Relaxed surfaces of TeS2Hg3 (Imm2)

Miller indices refer to the conventional cell with roughly a = 4.3 Å, b = 12.9 Å, c = 6.1 Å. A slab's termination, or an adsorbate's site, needn't be the most stable one. Unless it was free, the lattice is the bulk crystal's, which may come from another functional.

A (010) slab (6 Hg, 4 S and 2 Te atoms), relaxed in RPBE with the first 4 atoms held:
12
Lattice="4.4537 0 0 0 6.3041 0 0 0 25.3668" pbc="T T F"
Hg 2.227 4.778 11.447
S 0 6.259 11.55
Hg 0 1.309 13.817
Te 2.227 3.126 13.817
Te 0 0.051 6.838
Hg 2.227 4.872 7.715
Hg 0 1.473 9.312
S 2.227 3.035 9.45
S 0 6.22 16.093
Hg 2.227 4.729 16.279
Hg 0 1.974 17.69
S 2.227 3.079 18.299

A (010) slab with H added as an adsorbate (1 H, 12 Hg, 8 S and 4 Te atoms), relaxed in RPBE with the first 16 atoms held:
25
Lattice="4.4537 6.3041 0 -4.4537 6.3041 0 0 0 25.3668" pbc="T T F"
Te 0 0.051 5.588
Te 0 6.355 5.588
Hg -2.227 4.872 6.465
Hg 2.227 4.872 6.465
Hg 0 1.473 8.062
Hg 0 7.777 8.062
S -2.227 9.34 8.2
S 2.227 9.34 8.2
Hg -2.227 4.778 10.197
Hg 2.227 4.778 10.197
S 0 6.259 10.3
S 0 12.564 10.3
Hg 0 1.309 12.567
Hg 0 7.613 12.567
Te -2.227 9.43 12.567
Te 2.227 9.43 12.567
Hg -2.548 5.136 14.481
Hg 2.514 5.125 14.465
S 0.01 6.105 14.941
S -0.029 0.295 15.089
Hg 0.274 7.609 16.774
S 0.485 9.094 18.605
Hg -1.624 2.917 18.789
S 0.705 3.212 19.026
H 0.804 2.393 20.102

A (010) slab with H added as an adsorbate (1 H, 12 Hg, 8 S and 4 Te atoms), relaxed in RPBE with the first 16 atoms held:
25
Lattice="4.4537 6.3041 0 -4.4537 6.3041 0 0 0 25.3668" pbc="T T F"
Te 0 0.051 5.588
Te 0 6.355 5.588
Hg -2.227 4.872 6.465
Hg 2.227 4.872 6.465
Hg 0 1.473 8.062
Hg 0 7.777 8.062
S -2.227 9.34 8.2
S 2.227 9.34 8.2
Hg -2.227 4.778 10.197
Hg 2.227 4.778 10.197
S 0 6.259 10.3
S 0 12.564 10.3
Hg 0 1.309 12.567
Hg 0 7.613 12.567
Te -2.227 9.43 12.567
Te 2.227 9.43 12.567
Hg 2.227 4.844 14.835
Hg -2.227 4.73 14.97
S -0.011 6.274 14.958
S 0.011 12.578 14.958
Hg -0.413 1.856 16.523
Hg 0.413 8.16 16.523
S -2.227 9.166 16.857
S -2.227 3.306 17.366
H 2.227 3.639 17.969

A (010) slab (12 Hg, 8 S and 4 Te atoms), relaxed in RPBE with the first 16 atoms held:
24
Lattice="4.4537 6.3041 0 -4.4537 6.3041 0 0 0 25.3668" pbc="T T F"
Te 0 0.051 5.588
Te 0 6.355 5.588
Hg -2.227 4.872 6.465
Hg 2.227 4.872 6.465
Hg 0 1.473 8.062
Hg 0 7.777 8.062
S -2.227 9.34 8.2
S 2.227 9.34 8.2
Hg -2.227 4.778 10.197
Hg 2.227 4.778 10.197
S 0 6.259 10.3
S 0 12.564 10.3
Hg 0 1.309 12.567
Hg 0 7.613 12.567
Te -2.227 9.43 12.567
Te 2.227 9.43 12.567
S -0.002 6.218 14.844
S 0.002 12.522 14.844
Hg -2.227 4.732 15.035
Hg 2.227 4.729 15.03
Hg 0.007 1.973 16.444
Hg -0.007 8.277 16.444
S 2.227 9.377 17.045
S -2.227 9.385 17.058

A (010) slab (6 Hg, 4 S and 2 Te atoms), relaxed in r2SCAN+rVV10 with the first 4 atoms held:
12
Lattice="4.3155 0 0 0 6.0842 0 0 0 25.0287" pbc="T T F"
Hg 2.158 4.282 11.411
Te 0 6.062 11.411
S 2.158 2.995 13.617
Hg 0 1.583 13.717
S 0 6.04 7.024
Hg 2.158 4.992 7.705
Hg 0 1.52 9.025
S 2.158 2.952 9.209
S 0 5.941 15.619
Hg 2.158 4.456 15.778
Hg 0 1.686 17.274
Te 2.158 3.116 18.208

A (132) slab (15 Hg, 10 S and 5 Te atoms), relaxed in r2SCAN+rVV10 with the first 6 atoms held:
30
Lattice="7.4832 0 0 -0.0154 10.5599 0 0 0 23.1971" pbc="T T F"
Hg 6.349 6.328 11.441
S 3.731 0.033 11.585
Hg 3.596 2.609 11.613
Te 6.248 3.538 11.625
S 1.302 7.073 11.629
Hg 1.34 9.65 11.756
Te 1.393 6.77 6.928
S 3.877 0.124 7.235
S 6.097 3.631 7.198
Hg 1.798 9.371 7.639
Hg 6.404 6.043 7.887
Hg 4.014 2.504 7.979
Hg 7.46 2.797 9.131
Te 0.063 0.007 9.434
Hg 4.866 9.745 9.365
S 2.402 3.594 9.544
Hg 2.425 6.205 9.476
S 4.873 7.15 9.49
S 2.359 3.557 13.689
Te 4.98 7.172 13.739
Hg 2.397 6.14 13.824
Hg 4.869 10.011 13.838
S 7.454 10.535 13.762
Hg 0.003 2.511 14.003
Hg 4.048 2.72 15.28
Hg 6.687 5.8 15.424
Hg 1.501 9.366 15.402
S 6.289 3.445 16.048
S 1.322 6.955 15.98
Te 3.768 0.125 16.285

A (110) slab (24 Hg, 16 S and 8 Te atoms), relaxed in r2SCAN+rVV10:
48
Lattice="6.0842 0 0 0 13.6739 0 0 0 30.6398" pbc="T T F"
S 2.967 3.019 7.794
S 5.812 10.045 7.913
Hg 1.337 8.393 8.166
Te 5.803 0.236 8.671
Te 3.206 6.724 8.887
Hg 4.653 3.633 9.239
Hg 1.208 11.746 9.317
Hg 1.695 1.961 9.617
Hg 4.394 9.061 9.889
S 3.041 11.036 10.769
S 0.203 3.99 10.898
Hg 1.468 6.271 11.056
Hg 4.578 13.304 11.059
S 6.063 8.255 11.808
S 2.978 1.458 11.862
Hg 4.511 3.349 12.739
Hg 1.546 10.062 12.707
Te 6.01 12.311 13.238
Te 2.96 5.565 13.338
Hg 1.584 0.803 13.864
Hg 4.779 7.635 13.918
S 3.074 9.493 14.648
S 6.006 2.617 14.687
Hg 1.135 4.714 15.349
Hg 4.177 11.711 15.291
S 2.964 0.134 15.953
S 0.032 6.932 15.992
Hg 1.737 8.79 16.722
Hg 4.627 1.947 16.776
Te 6.002 10.86 17.302
Te 2.968 4.113 17.402
Hg 4.588 6.362 17.933
Hg 1.469 13.076 17.901
S 6.02 1.293 18.778
S 3.021 8.17 18.832
Hg 1.536 3.121 19.58
Hg 4.51 10.154 19.584
S 3.245 12.435 19.742
S 6.083 5.389 19.871
Hg 1.352 7.364 20.751
Hg 4.737 0.79 21.022
Hg 4.25 4.679 21.323
Hg 1.611 12.791 21.401
Te 0.164 9.701 21.753
Te 2.761 2.515 21.969
Hg 4.379 8.031 22.474
S 2.77 6.38 22.727
S 6.009 13.405 22.846

A (112) slab (15 Hg, 10 S and 5 Te atoms), relaxed in r2SCAN+rVV10 with the first 10 atoms held:
30
Lattice="7.4832 0 0 -2.5211 9.3215 0 0 0 25.6848" pbc="T T F"
Hg 0.126 3.132 11.02
Te 6.263 0.688 11.229
S -0.019 8.045 12.014
Hg 3.612 1.052 12.083
S 3.806 6.009 12.844
Hg 5.088 8.246 12.951
Hg 1.37 6.466 13.462
Te 0.024 4.022 13.671
S 3.746 2.057 14.456
Hg 4.856 4.386 14.525
S 4.834 1.348 7.165
S -1.314 8.714 7.824
Hg 5.567 3.225 8.307
Te 2.382 6.465 8.285
Hg 2.637 1.234 8.504
Hg 3.752 8.887 8.625
Hg 0.052 7.36 9.492
S -1.268 4.924 9.784
Hg 3.615 5.389 10.427
S 2.587 2.799 10.456
S 7.303 0.184 15.218
Hg 1.384 2.258 15.381
Te 0.859 7.565 16.04
Hg 5.199 7.414 16.278
Hg 4.777 0.752 16.407
S 4.767 5.203 16.96
Hg 2.104 5.425 17.021
S 1.931 3.081 17.779
Hg -0.249 2.44 18.423
Te 5.074 1.184 19.054

A (121) slab (15 Hg, 10 S and 5 Te atoms), relaxed in r2SCAN+rVV10 with the first 12 atoms held:
30
Lattice="7.4593 0 0 -1.2329 7.3809 0 0 0 28.8529" pbc="T T F"
Te 7.442 0.006 11.402
Hg 3.508 7.039 12.044
S 3.691 1.952 12.441
Hg 1.291 1.59 13.318
S -0.039 3.776 13.431
Hg 5.021 3.239 14.213
Te 3.712 5.708 14.496
Hg 1.011 5.36 15.137
S 1.194 0.274 15.535
Hg 5.021 7.292 16.412
S 4.924 2.097 16.525
Hg 2.524 1.56 17.307
S 4.931 7.107 7.184
Te 2.582 2.039 7.763
Hg 5.619 5.138 8.216
Hg 2.695 7.173 8.492
Hg 0.227 1.114 8.861
S 6.191 3.318 9.551
Hg 3.511 3.007 10.197
S 2.425 5.46 10.268
Hg 0.042 4.909 11.202
Te 1.319 4.12 17.607
Hg 6.143 3.76 18.313
S 4.646 5.844 18.48
S 2.137 0.597 19.624
Hg 6.929 0.292 19.69
Hg 1.595 5.807 20.308
Te 6.161 2.559 20.919
Hg 3.511 2.746 20.931
S 1.728 4.04 21.833

A (001) slab (30 Hg, 20 S and 10 Te atoms), relaxed in r2SCAN+rVV10 with the first 30 atoms held:
60
Lattice="8.631 0 0 4.3155 12.975 0 0 0 29.814" pbc="T T F"
S 4.316 4.281 11.927
S 8.631 4.281 11.927
S 4.316 8.694 11.927
S 8.631 8.694 11.927
Te 0 0 11.953
Te 4.316 0 11.953
Hg 4.316 6.487 13.214
Hg 8.631 6.487 13.214
Hg 4.316 2.306 13.558
Hg 8.631 2.306 13.558
Hg 4.316 10.669 13.558
Hg 8.631 10.669 13.558
S 2.158 2.206 14.969
S 6.473 2.206 14.969
Te 2.158 6.487 14.995
Te 6.473 6.487 14.995
S 6.473 10.769 14.969
S 10.789 10.769 14.969
Hg 2.158 0 16.256
Hg 6.473 0 16.256
Hg 2.158 4.182 16.6
Hg 6.473 4.182 16.6
Hg 6.473 8.793 16.6
Hg 10.789 8.793 16.6
Te 0 0 18.037
Te 4.316 0 18.037
S 4.316 4.281 18.011
S 8.631 4.281 18.011
S 4.316 8.694 18.011
S 8.631 8.694 18.011
Hg 4.316 6.487 8.553
Hg 8.631 2.241 8.682
Hg 8.631 10.734 8.682
S 2.327 2.207 8.818
S 6.304 2.207 8.818
Te 6.913 6.488 8.77
Te 10.349 6.487 8.77
S 6.304 10.768 8.818
S 10.958 10.768 8.818
Hg 2.158 0 10.176
Hg 6.473 0 10.176
Hg 2.181 4.239 10.483
Hg 6.45 4.239 10.483
Hg 6.45 8.736 10.483
Hg 10.812 8.736 10.483
Hg 4.316 6.487 19.367
Hg 8.631 6.487 19.367
Hg 4.313 2.303 19.66
Hg 8.64 2.301 19.66
Hg 4.318 10.672 19.66
Hg 8.622 10.674 19.66
S 2.16 2.104 21.132
S 6.475 2.338 21.144
S 10.787 10.637 21.144
S 6.471 10.871 21.132
Hg 6.473 0 21.23
Te 6.473 5.934 21.169
Te 10.789 7.041 21.169
Hg 2.159 4.439 21.351
Hg 6.472 8.536 21.351

A (130) slab (30 Hg, 20 S and 10 Te atoms), relaxed in r2SCAN+rVV10 with the first 30 atoms held:
60
Lattice="6.0842 0 0 0 18.3293 0 0 0 29.6354" pbc="T T F"
S 2.995 0.038 11.844
S 6.037 3.031 11.782
Te 3.02 6.116 11.813
S 6.037 9.202 11.844
S 2.995 12.195 11.782
Te 6.062 15.281 11.813
Hg 4.625 1.436 13.24
Hg 1.583 10.601 13.24
Hg 1.24 4.592 13.341
Hg 4.282 13.757 13.341
Hg 4.625 7.749 13.442
Hg 1.583 16.913 13.442
S 2.995 9.147 14.837
S 6.037 18.312 14.837
Te 3.02 3.068 14.868
S 6.037 6.154 14.899
Te 6.062 12.233 14.868
S 2.995 15.319 14.899
Hg 1.583 7.553 16.295
Hg 4.625 16.717 16.295
Hg 1.24 1.544 16.396
Hg 4.282 10.709 16.396
Hg 4.625 4.7 16.497
Hg 1.583 13.865 16.497
Te 3.02 0.02 17.923
S 2.995 6.099 17.892
Te 6.062 9.185 17.923
S 6.037 15.264 17.892
S 6.037 3.106 17.954
S 2.995 12.271 17.954
Hg 5.794 14.905 6.636
Hg 1.457 16.736 8.362
Te 5.803 0.389 8.47
Te 3.261 8.945 8.486
Hg 1.412 10.777 8.455
Hg 1.517 4.534 8.62
S 5.922 6.15 8.727
S 3.172 15.143 8.746
S 3.147 2.869 8.767
S 5.855 12.4 8.84
Hg 4.583 4.448 10.209
Hg 1.315 7.714 10.235
Hg 1.609 13.698 10.181
Hg 4.463 16.931 10.219
Hg 1.519 1.493 10.367
Hg 4.517 10.698 10.353
Hg 4.174 2.04 19.272
Hg 4.404 13.915 19.336
Hg 1.349 4.739 19.397
Hg 4.265 7.686 19.482
Hg 1.453 10.924 19.544
Hg 1.312 16.657 19.718
S 5.234 17.568 20.827
S 0.065 12.515 20.948
S 2.718 3.042 21.018
S 2.853 9.222 21.013
Hg 4.527 10.851 21.108
Te 3.615 15.841 21.205
Te 0.163 6.465 21.273
Hg 4.367 4.67 21.367
